Relaxed structures from a DFT study of a stack of α-In2Se3-type Ga2Se3 (fourfold side up), α-In2Se3-type Ga2Se3 (fourfold side down) and α-In2Se3-type Ga2Se3 (fourfold side down) (bottom to top) in AcBbA BaAcB AbBcA stacking; sites lettered from the bottom, anions in capitals

They can include metastable forms, forms that only their symmetry keeps from distorting, and reference structures, such as a clean host or a free molecule. Many lattices were held, and may come from another functional.

A free-standing sheet (6 Ga and 9 Se atoms), relaxed in r2SCAN+rVV10:
15
Lattice="3.2704 -1.8882 0 3.2704 1.8882 0 0 0 40" pbc="T T F"
Se 0 0 7.273
Ga 4.361 0 8.506
Se 2.18 0 10.106
Ga 2.18 0 12.43
Se 0 0 13.561
Se 2.18 0 16.877
Ga 0 0 18.008
Se 0 0 20.332
Ga 4.361 0 21.93
Se 2.18 0 23.164
Se 0 0 26.419
Ga 2.18 0 27.55
Se 2.18 0 29.874
Ga 4.361 0 31.474
Se 0 0 32.707

A free-standing sheet (6 Ga and 9 Se atoms), relaxed in rev-vdW-DF2:
15
Lattice="3.2977 -1.9039 0 3.2977 1.9039 0 0 0 40" pbc="T T F"
Se 0 0 7.232
Ga 4.397 0 8.486
Se 2.198 0 10.087
Ga 2.198 0 12.441
Se 0 0 13.597
Se 2.198 0 16.849
Ga 0 0 18.002
Se 0 0 20.359
Ga 4.397 0 21.953
Se 2.198 0 23.213
Se 0 0 26.374
Ga 2.198 0 27.527
Se 2.198 0 29.884
Ga 4.397 0 31.484
Se 0 0 32.741

A free-standing sheet (6 Ga and 9 Se atoms), relaxed in optB86b-vdW:
15
Lattice="3.2911 -1.9001 0 3.2911 1.9001 0 0 0 40" pbc="T T F"
Se 0 0 7.237
Ga 4.388 0 8.492
Se 2.194 0 10.092
Ga 2.194 0 12.443
Se 0 0 13.6
Se 2.194 0 16.847
Ga 0 0 18.002
Se 0 0 20.356
Ga 4.388 0 21.95
Se 2.194 0 23.21
Se 0 0 26.372
Ga 2.194 0 27.527
Se 2.194 0 29.882
Ga 4.388 0 31.48
Se 0 0 32.737

A free-standing sheet (6 Ga and 9 Se atoms), relaxed in LDA:
15
Lattice="3.2352 -1.8678 0 3.2352 1.8678 0 0 0 40" pbc="T T F"
Se 0 0 7.498
Ga 4.314 0 8.734
Se 2.157 0 10.301
Ga 2.157 0 12.619
Se 0 0 13.758
Se 2.157 0 16.9
Ga 0 0 18.036
Se 0 0 20.358
Ga 4.314 0 21.918
Se 2.157 0 23.162
Se 0 0 26.212
Ga 2.157 0 27.349
Se 2.157 0 29.67
Ga 4.314 0 31.235
Se 0 0 32.474
